Relaxed structures from a DFT study of interstitial C at the coincidence interface of B20 CoSi(001) with Ta-terminated WC-type TaN(0001)

They can include metastable forms and reference structures, such as a clean host or a free molecule. Learned potentials proposed many of the starting structures, and made any amorphous part.

A slab (CCo80N63Si80Ta84, net moment 1.7 μB), relaxed in r2SCAN with the first 74 atoms held:
308
Lattice="8.7644 0 0 -4.3822 17.5288 0 0 0 33.45" pbc="T T F"
N 7.292 2.448 13.733
N 1.429 2.474 13.706
N 4.379 2.505 13.719
N -0.018 4.941 13.67
N 2.913 4.954 13.697
N 5.825 4.983 13.695
N -1.473 7.415 13.727
N 1.437 7.44 13.696
N 0.001 9.927 13.716
N 5.828 0.007 13.765
N 4.38 7.473 13.751
N 2.921 9.933 13.775
N 5.842 9.959 13.778
N -1.463 12.439 13.833
N 1.44 12.474 13.785
N 0.008 15.025 13.794
N -1.473 17.503 13.765
N 4.363 17.49 13.776
N 4.381 12.469 13.867
N -2.93 14.991 13.857
N 2.909 14.967 13.851
Ta 2.89 1.722 15.095
Ta 7.297 4.138 15.067
Ta 2.886 6.648 15.109
Ta -1.422 9.074 15.103
Ta 0.023 1.628 15.238
Ta 1.437 4.118 15.25
Ta 4.364 4.226 15.189
Ta 0.008 6.552 15.202
Ta 2.894 11.606 15.223
Ta -1.439 14.159 15.224
Ta -0.01 16.723 15.237
Ta 2.881 16.682 15.194
Ta 5.803 1.726 15.277
Ta 5.821 6.644 15.283
Ta 1.441 9.048 15.258
Ta 4.381 9.159 15.267
Ta 0.008 11.543 15.253
Ta 1.414 14.095 15.29
Ta 5.857 11.592 15.386
Ta 4.412 14.145 15.418
Ta -2.922 16.674 15.365
Co 3.571 2.941 17.19
Co 7.95 3.071 17.195
Co 3.635 7.631 17.232
Co -0.873 7.708 17.216
Si 7.155 0.812 17.318
Si 2.756 5.24 17.264
Si 7.116 5.425 17.272
Si 2.671 0.666 17.35
Si 2.774 9.882 17.358
Si -1.777 9.964 17.398
Co 3.743 12.031 17.443
Co -0.918 12.128 17.419
Co -0.904 16.055 17.429
Co 3.705 16.214 17.409
Si 2.769 14.113 17.507
Si 1.381 12.011 17.594
Si -1.949 14.087 17.613
Si 1.373 16.198 17.593
Si 1.377 7.549 17.685
Si 1.378 2.992 17.815
Si 5.741 3.105 17.772
Co 0.522 5.383 17.993
Co 4.878 5.384 18.036
Si 5.742 7.591 17.963
Co 0.504 9.844 18.002
Co 4.888 0.867 18.053
Co 0.491 0.895 18.177
Co 0.541 14.1 18.211
Si -3.023 16.18 18.212
Co 4.858 9.792 18.264
Si 5.747 11.91 18.281
Co 4.791 14.097 18.467
N -0.011 14.966 5.341
Ta -0.011 1.61 6.523
Ta 2.897 1.629 6.521
Ta 5.845 1.629 6.522
Ta 1.449 4.129 6.5
Ta 4.372 4.127 6.505
Ta 7.294 4.129 6.5
Ta -0.01 6.64 6.507
Ta 2.912 6.64 6.505
Ta 5.833 6.64 6.506
Ta -1.47 9.148 6.532
Ta 1.451 9.147 6.531
Ta 4.373 9.141 6.532
Ta -1.448 14.143 6.507
Ta 1.429 14.143 6.504
Ta -0.011 16.623 6.487
Ta -0.01 11.623 6.576
Ta 2.919 11.626 6.563
Ta 5.827 11.626 6.565
Ta 4.373 14.143 6.572
Ta -2.949 16.641 6.573
Ta 2.929 16.642 6.572
N 1.448 2.455 7.985
N 4.372 2.459 7.983
N 7.295 2.455 7.985
N -0.011 4.964 7.97
N 2.91 4.965 7.972
N 5.833 4.966 7.972
N -1.471 7.472 7.984
N 1.451 7.472 7.984
N 4.373 7.472 7.987
N -0.009 9.977 8.012
N 2.915 9.973 8.017
N 5.832 9.973 8.018
N -1.482 12.456 8.036
N 1.463 12.456 8.034
N 4.374 12.468 8.042
N -2.95 14.968 8.04
C -0.01 14.972 8.006
N 2.932 14.968 8.037
N -1.484 17.491 8.01
N 1.463 17.492 8.01
N 4.372 17.469 8.014
Ta -0.011 1.62 9.412
Ta 2.909 1.624 9.406
Ta 5.833 1.623 9.409
Ta 1.449 4.128 9.388
Ta 4.371 4.13 9.389
Ta 7.293 4.128 9.386
Ta -0.01 6.635 9.392
Ta 2.911 6.635 9.393
Ta 5.833 6.636 9.396
Ta -1.471 9.139 9.419
Ta 1.453 9.139 9.42
Ta 4.373 9.139 9.427
Ta -0.009 11.645 9.447
Ta -1.473 14.142 9.444
Ta 1.455 14.142 9.44
Ta -2.93 16.642 9.448
Ta -0.011 16.65 9.42
Ta 2.91 16.642 9.444
Ta 2.914 11.641 9.454
Ta 5.834 11.641 9.46
Ta 4.374 14.14 9.471
N 1.444 2.46 10.849
N 7.292 2.451 10.85
N -0.008 4.96 10.832
N 2.908 4.96 10.835
N 5.83 4.967 10.835
N -1.474 7.46 10.849
N 1.449 7.467 10.847
N 4.374 2.461 10.851
N 4.375 7.469 10.857
N -0.004 9.967 10.876
N 2.915 9.968 10.888
N 5.831 9.974 10.891
N -1.472 12.471 10.923
N 1.452 12.474 10.913
N 4.378 12.476 10.934
N -2.934 14.979 10.933
N -0.009 14.979 10.912
N 2.916 14.975 10.925
N -1.478 17.477 10.887
N 1.453 17.485 10.887
N 4.375 17.478 10.893
Ta -0.015 1.62 12.31
Ta 2.909 1.627 12.286
Ta 5.83 1.63 12.314
Ta 1.448 4.129 12.284
Ta 4.371 4.136 12.279
Ta 7.288 4.126 12.261
Ta -0.012 6.623 12.28
Ta 2.912 6.63 12.275
Ta 5.829 6.634 12.302
Ta -1.471 9.127 12.299
Ta 1.456 9.13 12.316
Ta 4.377 9.137 12.334
Ta -0.007 11.636 12.344
Ta 2.911 16.648 12.343
Ta -0.01 16.659 12.335
Ta 2.917 11.638 12.356
Ta 5.836 11.641 12.387
Ta -1.466 14.145 12.369
Ta 1.452 14.146 12.364
Ta 4.375 14.143 12.408
Ta -2.934 16.648 12.369
Co 2.654 4.357 19.347
Co 7.028 4.379 19.321
Si 3.552 2.197 19.438
Si 7.912 2.226 19.433
Si 3.535 6.64 19.415
Si -0.826 6.657 19.399
Co -1.703 8.825 19.434
Co 2.612 8.778 19.385
Co 2.62 17.487 19.428
Si -0.8 11.05 19.539
Co -1.684 17.503 19.516
Si 3.517 11.028 19.581
Co 2.609 13.116 19.56
Si -0.813 15.351 19.624
Si 3.489 15.406 19.643
Co -1.706 13.166 19.66
Si 0.515 4.417 20.173
Si 4.902 4.428 20.192
Si 0.511 8.826 20.218
Si 0.512 0.044 20.336
Si 4.908 0.025 20.289
Co 1.41 2.176 20.325
Co 5.784 2.164 20.296
Co 1.397 6.553 20.296
Co 5.795 6.571 20.285
Si 4.909 8.813 20.31
Co 1.401 10.927 20.433
Si 0.52 13.178 20.375
Co 5.796 10.949 20.456
Si 4.9 13.183 20.494
Co -2.975 15.336 20.508
Co 1.39 15.303 20.483
Co 3.606 3.116 21.578
Co 7.963 3.119 21.563
Si 2.716 5.24 21.618
Si 7.094 5.246 21.612
Co -0.772 7.483 21.58
Co 3.588 7.477 21.588
Si 2.715 0.881 21.702
Si 7.08 0.88 21.69
Si -1.645 9.623 21.705
Si 2.711 9.599 21.712
Co -0.768 11.866 21.736
Co 3.562 11.852 21.728
Co -0.77 16.271 21.731
Co 3.57 16.282 21.72
Si -1.661 14.022 21.821
Si 2.706 14.009 21.801
Si 1.337 3.064 22.448
Si 5.727 3.063 22.451
Co 0.469 5.3 22.49
Co 4.853 5.295 22.5
Si 1.353 7.43 22.465
Si 5.731 7.421 22.463
Co 0.463 0.925 22.565
Co 4.855 0.926 22.566
Co 0.471 9.658 22.578
Co 4.854 9.661 22.587
Si 1.346 11.799 22.585
Si 5.732 11.804 22.59
Si -3.055 16.217 22.582
Si 1.341 16.217 22.578
Co 0.476 14.056 22.674
Co 4.844 14.052 22.666
Co 2.652 4.367 23.776
Co 7.04 4.372 23.778
Co -1.726 8.722 23.817
Co 2.656 8.729 23.845
Co 2.655 0.002 23.862
Co 7.036 0.005 23.873
Si 3.545 2.248 23.881
Si 7.924 2.247 23.881
Si -0.829 6.596 23.874
Si 3.551 6.599 23.874
Co -1.724 13.123 23.926
Co 2.642 13.125 23.923
Si -0.827 10.971 23.962
Si 3.545 10.965 23.969
Si -0.844 15.384 23.98
Si 3.542 15.386 23.979
Si 0.52 0.067 24.746
Si 4.906 0.072 24.747
Co 1.411 2.214 24.706
Co 5.794 2.216 24.71
Si 0.53 4.433 24.676
Si 4.916 4.433 24.677
Co 1.415 6.57 24.698
Co 5.798 6.574 24.7
Si 0.538 8.793 24.725
Si 4.921 8.793 24.73
Co 1.409 10.95 24.792
Co 5.806 10.936 24.774
Si 0.529 13.186 24.808
Si 4.91 13.183 24.796
Co 1.415 15.346 24.793
Co -2.975 15.358 24.795
Co 7.933 3.15 25.978
Co 3.551 3.15 25.977
Co -0.827 7.5 25.987
Co 3.559 7.495 25.993
Co -0.832 11.875 26.069
Co 3.552 11.879 26.066
Co -0.831 16.304 26.055
Co 3.543 16.301 26.061
Si 2.675 0.93 26.285
Si 7.056 0.928 26.284
Si 2.676 5.279 26.252
Si 7.059 5.279 26.251
Si -1.7 9.63 26.309
Si 2.685 9.63 26.298
Si -1.698 14.047 26.33
Si 2.678 14.042 26.342
Co 0.489 5.333 26.817
Co 4.873 5.332 26.818
Co 0.488 0.983 26.857
Co 4.87 0.986 26.858
Si 1.312 3.145 26.867
Si 5.694 3.146 26.87
Si 1.319 7.485 26.881
Si 5.699 7.485 26.888
Co 0.494 9.693 26.872
Co 4.878 9.688 26.882
Si 1.319 11.889 26.948
Si 5.69 11.874 26.946
Co 0.488 14.11 26.917
Co 4.876 14.11 26.911
Si -3.072 16.303 26.932
Si 1.308 16.301 26.941

A slab (CCo80N63Si80Ta84, net moment 0.4 μB), relaxed in r2SCAN with the first 74 atoms held:
308
Lattice="8.7644 0 0 -4.3822 17.5288 0 0 0 33.45" pbc="T T F"
N 7.292 2.448 13.733
N 1.429 2.474 13.706
N 4.379 2.505 13.719
N -0.018 4.941 13.67
N 2.913 4.954 13.697
N 5.825 4.983 13.695
N -1.473 7.415 13.727
N 1.437 7.44 13.696
N 0.001 9.927 13.716
N 5.828 0.007 13.765
N 4.38 7.473 13.751
N 2.921 9.933 13.775
N 5.842 9.959 13.778
N -1.463 12.439 13.833
N 1.44 12.474 13.785
N 0.008 15.025 13.794
N -1.473 17.503 13.765
N 4.363 17.49 13.776
N 4.381 12.469 13.867
N -2.93 14.991 13.857
N 2.909 14.967 13.851
Ta 2.89 1.722 15.095
Ta 7.297 4.138 15.067
Ta 2.886 6.648 15.109
Ta -1.422 9.074 15.103
Ta 0.023 1.628 15.238
Ta 1.437 4.118 15.25
Ta 4.364 4.226 15.189
Ta 0.008 6.552 15.202
Ta 2.894 11.606 15.223
Ta -1.439 14.159 15.224
Ta -0.01 16.723 15.237
Ta 2.881 16.682 15.194
Ta 5.803 1.726 15.277
Ta 5.821 6.644 15.283
Ta 1.441 9.048 15.258
Ta 4.381 9.159 15.267
Ta 0.008 11.543 15.253
Ta 1.414 14.095 15.29
Ta 5.857 11.592 15.386
Ta 4.412 14.145 15.418
Ta -2.922 16.674 15.365
Co 3.571 2.941 17.19
Co 7.95 3.071 17.195
Co 3.635 7.631 17.232
Co -0.873 7.708 17.216
Si 7.155 0.812 17.318
Si 2.756 5.24 17.264
Si 7.116 5.425 17.272
Si 2.671 0.666 17.35
Si 2.774 9.882 17.358
Si -1.777 9.964 17.398
Co 3.743 12.031 17.443
Co -0.918 12.128 17.419
Co -0.904 16.055 17.429
Co 3.705 16.214 17.409
Si 2.769 14.113 17.507
Si 1.381 12.011 17.594
Si -1.949 14.087 17.613
Si 1.373 16.198 17.593
Si 1.377 7.549 17.685
Si 1.378 2.992 17.815
Si 5.741 3.105 17.772
Co 0.522 5.383 17.993
Co 4.878 5.384 18.036
Si 5.742 7.591 17.963
Co 0.504 9.844 18.002
Co 4.888 0.867 18.053
Co 0.491 0.895 18.177
Co 0.541 14.1 18.211
Si -3.023 16.18 18.212
Co 4.858 9.792 18.264
Si 5.747 11.91 18.281
Co 4.791 14.097 18.467
Ta -0.01 1.605 6.521
Ta 2.911 1.606 6.52
Ta 5.832 1.606 6.52
Ta 1.45 4.12 6.5
Ta 4.372 4.12 6.501
Ta 7.293 4.12 6.5
Ta -0.01 6.638 6.503
Ta 2.912 6.638 6.504
Ta 5.832 6.638 6.506
Ta -1.471 9.15 6.527
Ta 1.452 9.15 6.526
Ta 4.373 9.15 6.531
Ta -0.01 16.633 6.549
Ta -0.01 11.65 6.553
Ta 2.914 11.65 6.557
Ta 5.833 11.65 6.559
Ta -1.471 14.141 6.567
Ta 1.452 14.141 6.565
Ta 4.373 14.141 6.571
Ta -2.932 16.632 6.553
Ta 2.912 16.632 6.551
N 1.449 2.449 7.983
N 4.372 2.449 7.983
N 7.293 2.448 7.983
N -0.011 4.961 7.968
N 2.911 4.962 7.969
N 5.832 4.962 7.97
N -1.471 7.473 7.981
N 1.451 7.473 7.981
N 4.373 7.474 7.984
N -0.009 9.979 8.008
N 2.914 9.98 8.012
N 5.833 9.98 8.014
N -1.471 12.477 8.038
N 1.453 12.477 8.035
N 4.374 12.478 8.042
N -2.932 14.971 8.042
N -0.01 14.971 8.037
N 2.914 14.971 8.04
N -1.472 17.47 8.013
N 1.451 17.47 8.013
N 4.372 17.469 8.015
Ta -0.011 1.618 9.41
Ta 2.91 1.619 9.406
Ta 5.832 1.619 9.409
Ta 1.45 4.126 9.386
Ta 4.371 4.127 9.386
Ta 7.293 4.126 9.384
Ta -0.01 6.635 9.389
Ta 2.912 6.636 9.391
Ta 5.832 6.636 9.394
Ta -1.47 9.142 9.415
Ta 1.452 9.142 9.416
Ta 4.373 9.143 9.423
Ta -0.009 11.644 9.446
Ta -2.932 16.642 9.449
Ta -0.01 16.644 9.44
Ta 2.912 16.643 9.445
Ta 2.914 11.645 9.453
Ta 5.834 11.645 9.458
Ta -1.471 14.144 9.464
Ta 1.452 14.144 9.46
Ta 4.374 14.143 9.473
N 7.291 2.449 10.849
N 1.445 2.458 10.848
N 4.374 2.459 10.848
N -0.008 4.959 10.83
N 2.909 4.96 10.833
N 5.829 4.967 10.833
N -1.474 7.462 10.847
N 1.449 7.468 10.844
N 4.375 7.471 10.854
N -0.005 9.97 10.874
N 2.915 9.971 10.885
N 5.831 9.977 10.888
N -1.473 12.474 10.918
N 1.454 12.477 10.909
N 4.378 12.478 10.93
N -2.933 14.976 10.931
N -0.009 14.978 10.913
N 2.916 14.972 10.923
N -1.475 17.475 10.885
N 1.45 17.483 10.885
N 4.374 17.475 10.892
Ta -0.015 1.62 12.31
Ta 2.909 1.627 12.287
Ta 5.83 1.63 12.315
Ta 1.448 4.129 12.283
Ta 4.371 4.137 12.278
Ta 7.288 4.126 12.259
Ta -0.012 6.624 12.279
Ta 2.912 6.63 12.274
Ta 5.829 6.634 12.3
Ta -1.472 9.127 12.297
Ta 1.456 9.131 12.315
Ta 4.377 9.137 12.333
Ta -0.007 11.636 12.345
Ta 2.91 16.648 12.345
Ta -0.01 16.66 12.341
Ta 2.917 11.637 12.357
Ta 5.835 11.64 12.387
Ta -1.467 14.144 12.375
Ta 1.453 14.145 12.37
Ta 4.375 14.142 12.411
Ta -2.934 16.648 12.371
Co 2.654 4.355 19.343
Co 7.029 4.379 19.317
Si 3.553 2.195 19.436
Si 7.91 2.223 19.432
Si 3.535 6.641 19.41
Si -0.825 6.658 19.394
Co -1.702 8.828 19.43
Co 2.613 8.781 19.382
Co 2.62 17.482 19.431
Si -0.798 11.052 19.537
Co -1.683 17.5 19.519
Si 3.519 11.033 19.579
Co 2.608 13.121 19.565
Si -0.812 15.352 19.627
Co -1.704 13.167 19.665
Si 3.488 15.404 19.652
Si 0.514 4.415 20.168
Si 4.903 4.425 20.187
Si 0.513 8.828 20.212
Si 0.509 0.04 20.34
Si 4.909 0.025 20.293
Co 1.408 2.172 20.322
Co 5.786 2.162 20.292
Co 1.398 6.553 20.283
Co 5.796 6.572 20.275
Si 4.91 8.814 20.305
Co 1.403 10.931 20.432
Si 0.52 13.185 20.388
Co 5.795 10.951 20.452
Si 4.903 13.187 20.498
Co -2.974 15.337 20.516
Co 1.389 15.305 20.504
Co 3.602 3.114 21.57
Co 7.961 3.117 21.557
Si 2.716 5.24 21.605
Si 7.095 5.247 21.6
Co -0.772 7.483 21.568
Co 3.588 7.475 21.576
Si 2.715 0.882 21.7
Si 7.075 0.875 21.695
Si -1.643 9.622 21.698
Si 2.714 9.599 21.702
Co -0.766 11.853 21.733
Co 3.565 11.854 21.726
Co -0.76 16.275 21.741
Co 3.564 16.278 21.737
Si -1.651 14.023 21.829
Si 2.709 14.008 21.817
Si 1.335 3.067 22.436
Si 5.725 3.066 22.441
Si 1.353 7.428 22.449
Co 0.468 5.3 22.476
Co 4.855 5.298 22.483
Si 5.735 7.423 22.451
Co 0.459 0.924 22.568
Co 4.854 0.926 22.579
Co 0.476 9.662 22.567
Co 4.858 9.658 22.572
Si 1.352 11.808 22.582
Si 5.743 11.802 22.589
Si -3.057 16.212 22.591
Si 1.342 16.216 22.622
Co 0.486 14.073 22.68
Co 4.846 14.05 22.677
Co 2.648 4.376 23.761
Co 7.035 4.377 23.764
Co -1.722 8.72 23.809
Co 2.655 8.72 23.827
Co 2.649 0.005 23.856
Co 7.034 0.014 23.899
Si 3.536 2.258 23.867
Si 7.918 2.255 23.874
Si -0.829 6.598 23.857
Si 3.55 6.598 23.856
Si 3.546 10.943 23.946
Co -1.709 13.13 23.931
Co 2.673 13.115 23.946
Si -0.829 10.963 23.961
Si -0.833 15.39 23.997
Si 3.538 15.386 24.004
Si 0.522 0.078 24.75
Co 1.4 2.228 24.688
Co 5.788 2.231 24.706
Si 0.528 4.441 24.661
Si 4.911 4.448 24.657
Co 1.414 6.567 24.682
Co 5.799 6.573 24.685
Si 0.537 8.778 24.708
Si 4.926 8.785 24.715
Si 4.902 0.09 24.764
Co 1.404 10.922 24.774
Co 5.807 10.925 24.779
Si 0.528 13.165 24.784
Si 4.942 13.164 24.792
Co -2.975 15.358 24.809
Co 1.404 15.387 24.918
Co 3.549 3.172 25.954
Co 7.931 3.172 25.967
Co -0.825 7.49 25.976
Co 3.564 7.487 25.974
Co 3.614 11.785 26.064
Co -0.813 11.869 26.082
Co -0.878 16.344 26.061
Co 3.569 16.304 26.114
Si 2.672 5.287 26.242
Si 7.06 5.296 26.243
Si 2.721 13.749 26.221
Si 2.638 0.983 26.269
Si 7.035 0.988 26.304
Si -1.701 9.614 26.312
Si 2.679 9.594 26.297
Si -1.678 14.042 26.323
Co 0.49 5.333 26.808
Co 4.869 5.347 26.805
Co 0.472 1.008 26.852
Co 4.825 1.111 26.869
Si 1.312 3.158 26.856
Si 5.709 3.202 26.857
Si 1.325 7.467 26.87
Si 5.706 7.477 26.878
Co 0.488 9.644 26.863
Co 4.882 9.657 26.883
Co 0.518 14.066 26.896
Co 4.91 14.101 26.908
Si -3.046 16.333 26.948
Si 1.323 11.772 26.965
Si 5.727 11.829 26.964
C 2.143 15.265 26.993
Si 0.971 16.565 27.248

A slab (CCo80N63Si80Ta84, net moment 1.3 μB), relaxed in r2SCAN with the first 74 atoms held:
308
Lattice="8.7644 0 0 -4.3822 17.5288 0 0 0 33.45" pbc="T T F"
N 7.292 2.448 13.733
N 1.429 2.474 13.706
N 4.379 2.505 13.719
N -0.018 4.941 13.67
N 2.913 4.954 13.697
N 5.825 4.983 13.695
N -1.473 7.415 13.727
N 1.437 7.44 13.696
N 0.001 9.927 13.716
N 5.828 0.007 13.765
N 4.38 7.473 13.751
N 2.921 9.933 13.775
N 5.842 9.959 13.778
N -1.463 12.439 13.833
N 1.44 12.474 13.785
N 0.008 15.025 13.794
N -1.473 17.503 13.765
N 4.363 17.49 13.776
N 4.381 12.469 13.867
N -2.93 14.991 13.857
N 2.909 14.967 13.851
Ta 2.89 1.722 15.095
Ta 7.297 4.138 15.067
Ta 2.886 6.648 15.109
Ta -1.422 9.074 15.103
Ta 0.023 1.628 15.238
Ta 1.437 4.118 15.25
Ta 4.364 4.226 15.189
Ta 0.008 6.552 15.202
Ta 2.894 11.606 15.223
Ta -1.439 14.159 15.224
Ta -0.01 16.723 15.237
Ta 2.881 16.682 15.194
Ta 5.803 1.726 15.277
Ta 5.821 6.644 15.283
Ta 1.441 9.048 15.258
Ta 4.381 9.159 15.267
Ta 0.008 11.543 15.253
Ta 1.414 14.095 15.29
Ta 5.857 11.592 15.386
Ta 4.412 14.145 15.418
Ta -2.922 16.674 15.365
Co 3.571 2.941 17.19
Co 7.95 3.071 17.195
Co 3.635 7.631 17.232
Co -0.873 7.708 17.216
Si 7.155 0.812 17.318
Si 2.756 5.24 17.264
Si 7.116 5.425 17.272
Si 2.671 0.666 17.35
Si 2.774 9.882 17.358
Si -1.777 9.964 17.398
Co 3.743 12.031 17.443
Co -0.918 12.128 17.419
Co -0.904 16.055 17.429
Co 3.705 16.214 17.409
Si 2.769 14.113 17.507
Si 1.381 12.011 17.594
Si -1.949 14.087 17.613
Si 1.373 16.198 17.593
Si 1.377 7.549 17.685
Si 1.378 2.992 17.815
Si 5.741 3.105 17.772
Co 0.522 5.383 17.993
Co 4.878 5.384 18.036
Si 5.742 7.591 17.963
Co 0.504 9.844 18.002
Co 4.888 0.867 18.053
Co 0.491 0.895 18.177
Co 0.541 14.1 18.211
Si -3.023 16.18 18.212
Co 4.858 9.792 18.264
Si 5.747 11.91 18.281
Co 4.791 14.097 18.467
Ta -0.011 1.605 6.521
Ta 2.911 1.606 6.519
Ta 5.832 1.606 6.52
Ta 1.45 4.12 6.5
Ta 4.372 4.12 6.501
Ta 7.293 4.12 6.5
Ta -0.01 6.638 6.503
Ta 2.912 6.638 6.505
Ta 5.832 6.639 6.506
Ta 1.452 9.15 6.526
Ta -1.471 9.15 6.527
Ta 4.373 9.15 6.531
Ta -0.01 16.633 6.549
Ta -0.009 11.65 6.553
Ta 2.914 11.65 6.557
Ta 5.833 11.65 6.559
Ta -1.471 14.141 6.567
Ta 1.452 14.141 6.565
Ta 4.373 14.141 6.571
Ta -2.932 16.632 6.553
Ta 2.912 16.632 6.551
N 1.449 2.449 7.983
N 4.372 2.449 7.983
N 7.293 2.448 7.983
N -0.011 4.961 7.968
N 2.911 4.962 7.969
N 5.832 4.963 7.97
N -1.471 7.473 7.981
N 1.451 7.473 7.98
N 4.373 7.474 7.984
N -0.009 9.979 8.008
N 2.914 9.98 8.012
N 5.833 9.98 8.014
N -1.471 12.477 8.037
N 1.453 12.477 8.035
N 4.374 12.478 8.041
N -2.932 14.971 8.042
N -0.01 14.971 8.037
N 2.914 14.971 8.04
N -1.472 17.47 8.013
N 1.451 17.47 8.013
N 4.372 17.469 8.015
Ta -0.011 1.618 9.41
Ta 2.91 1.619 9.406
Ta 5.832 1.619 9.409
Ta 1.45 4.126 9.386
Ta 4.371 4.127 9.386
Ta 7.293 4.126 9.384
Ta -0.01 6.635 9.389
Ta 2.912 6.636 9.391
Ta 5.832 6.636 9.394
Ta -1.47 9.142 9.415
Ta 1.452 9.142 9.416
Ta 4.373 9.143 9.423
Ta -0.009 11.644 9.446
Ta -2.932 16.642 9.449
Ta -0.01 16.644 9.441
Ta 2.912 16.643 9.445
Ta 2.914 11.645 9.453
Ta 5.834 11.645 9.458
Ta -1.471 14.144 9.464
Ta 1.452 14.144 9.46
Ta 4.374 14.143 9.473
N 7.291 2.449 10.849
N 1.445 2.458 10.848
N 4.374 2.459 10.848
N -0.008 4.959 10.83
N 2.909 4.96 10.833
N 5.829 4.967 10.833
N -1.474 7.462 10.847
N 1.449 7.468 10.844
N 4.375 7.471 10.854
N -0.005 9.97 10.874
N 2.915 9.971 10.885
N 5.831 9.977 10.888
N -1.473 12.474 10.918
N 1.454 12.477 10.909
N 4.378 12.478 10.93
N -2.933 14.976 10.931
N -0.009 14.978 10.913
N 2.916 14.972 10.923
N -1.475 17.475 10.885
N 1.45 17.483 10.885
N 4.374 17.475 10.892
Ta -0.015 1.62 12.309
Ta 2.909 1.627 12.286
Ta 5.83 1.63 12.315
Ta 1.448 4.129 12.283
Ta 4.371 4.137 12.278
Ta 7.288 4.126 12.259
Ta -0.012 6.624 12.279
Ta 2.912 6.63 12.274
Ta 5.829 6.634 12.3
Ta -1.472 9.127 12.297
Ta 1.456 9.131 12.315
Ta 4.377 9.137 12.333
Ta -0.007 11.636 12.345
Ta 2.91 16.648 12.345
Ta -0.01 16.66 12.341
Ta 2.917 11.637 12.357
Ta 5.835 11.64 12.387
Ta -1.467 14.144 12.375
Ta 1.453 14.145 12.37
Ta 4.375 14.142 12.411
Ta -2.934 16.648 12.371
Co 7.031 4.383 19.323
Si 3.557 2.201 19.438
Si 7.913 2.229 19.432
Co 2.656 4.36 19.35
Si 3.535 6.639 19.422
Si -0.827 6.656 19.403
Co -1.707 8.825 19.435
Co 2.612 8.777 19.388
Co 2.622 17.488 19.426
Si -0.797 11.046 19.535
Co -1.683 17.504 19.515
Si 3.511 11.027 19.581
Co 2.607 13.115 19.558
Si -0.812 15.351 19.621
Si 3.489 15.408 19.639
Co -1.707 13.159 19.663
Si 0.517 4.42 20.174
Si 4.905 4.428 20.195
Si 0.51 8.823 20.22
Si 0.512 0.047 20.334
Si 4.911 0.029 20.287
Co 1.413 2.179 20.322
Co 5.79 2.171 20.289
Co 1.396 6.553 20.311
Co 5.794 6.574 20.29
Si 4.904 8.807 20.312
Co 1.394 10.92 20.443
Si 0.521 13.182 20.377
Co 5.796 10.943 20.452
Si 4.895 13.184 20.492
Co -2.973 15.338 20.503
Co 1.393 15.307 20.474
Co 3.598 3.117 21.578
Co 7.97 3.125 21.562
Si 2.719 5.242 21.629
Si 7.098 5.252 21.616
Co -0.767 7.484 21.591
Co 3.579 7.479 21.601
Si 2.716 0.88 21.697
Si 7.081 0.882 21.684
Si -1.645 9.621 21.706
Si 2.707 9.6 21.726
Co -0.772 11.853 21.723
Co 3.562 11.851 21.726
Co -0.772 16.272 21.723
Co 3.569 16.284 21.713
Si -1.661 14.022 21.817
Si 2.705 14.011 21.793
Si 1.345 3.064 22.448
Si 5.732 3.064 22.444
Co 0.475 5.311 22.513
Co 4.856 5.291 22.508
Si 1.35 7.437 22.491
Si 5.728 7.418 22.467
Co 0.464 0.927 22.558
Co 4.86 0.926 22.56
Co 0.467 9.672 22.598
Co 4.849 9.662 22.598
Si 1.344 11.814 22.584
Si 5.728 11.806 22.588
Si -3.057 16.218 22.576
Si 1.34 16.219 22.571
Co 0.476 14.065 22.656
Co 4.844 14.056 22.657
Co 2.654 4.367 23.804
Co 7.05 4.373 23.778
Co -1.744 8.729 23.815
Co 7.036 0.007 23.867
Si 3.542 2.233 23.863
Si 7.925 2.243 23.881
Si -0.828 6.613 23.89
Si 3.541 6.596 23.875
Co 2.64 8.729 23.869
Co -1.734 13.128 23.919
Co 2.644 13.144 23.915
Co -1.729 17.526 23.855
Si -0.837 10.976 23.974
Si 3.532 10.972 23.969
Si -0.848 15.381 23.972
Si 3.536 15.386 23.97
Si 0.517 0.059 24.738
Si 4.906 0.066 24.74
Co 1.41 2.195 24.7
Co 5.798 2.209 24.713
Si 0.52 4.42 24.663
Si 4.941 4.417 24.668
Co 5.795 6.568 24.706
Si 4.912 8.8 24.744
Co 1.387 6.584 24.773
Si 0.546 8.821 24.787
Co 5.789 10.938 24.768
Co 1.403 10.989 24.763
Si 0.518 13.199 24.791
Si 4.902 13.187 24.79
Co -2.982 15.358 24.788
Co 1.408 15.355 24.786
Co 3.587 3.089 25.972
Co 7.943 3.15 25.988
Co 3.585 7.44 26.009
Co -0.889 7.537 25.995
Co -0.833 16.299 26.047
Si 2.74 5.095 26.138
Co -0.865 11.906 26.071
Co 3.535 11.895 26.062
Co 3.54 16.297 26.055
Si 2.669 0.901 26.286
Si 7.053 0.918 26.292
Si 7.078 5.284 26.256
Si 2.625 9.652 26.307
Si -1.711 14.06 26.327
Si 2.67 14.055 26.329
Si -1.752 9.688 26.367
Co 0.507 5.322 26.799
Co 4.913 5.309 26.807
C 2.005 6.616 26.807
Co 0.437 9.814 26.849
Co 0.482 0.957 26.855
Co 4.87 0.967 26.86
Si 1.318 3.085 26.87
Si 5.715 3.115 26.888
Si 5.705 7.495 26.9
Co 4.828 9.694 26.89
Si 1.312 11.927 26.927
Co 0.48 14.119 26.901
Co 4.865 14.11 26.912
Si -3.076 16.291 26.931
Si 1.305 16.297 26.938
Si 5.664 11.871 26.95
Si 0.801 7.784 27.438
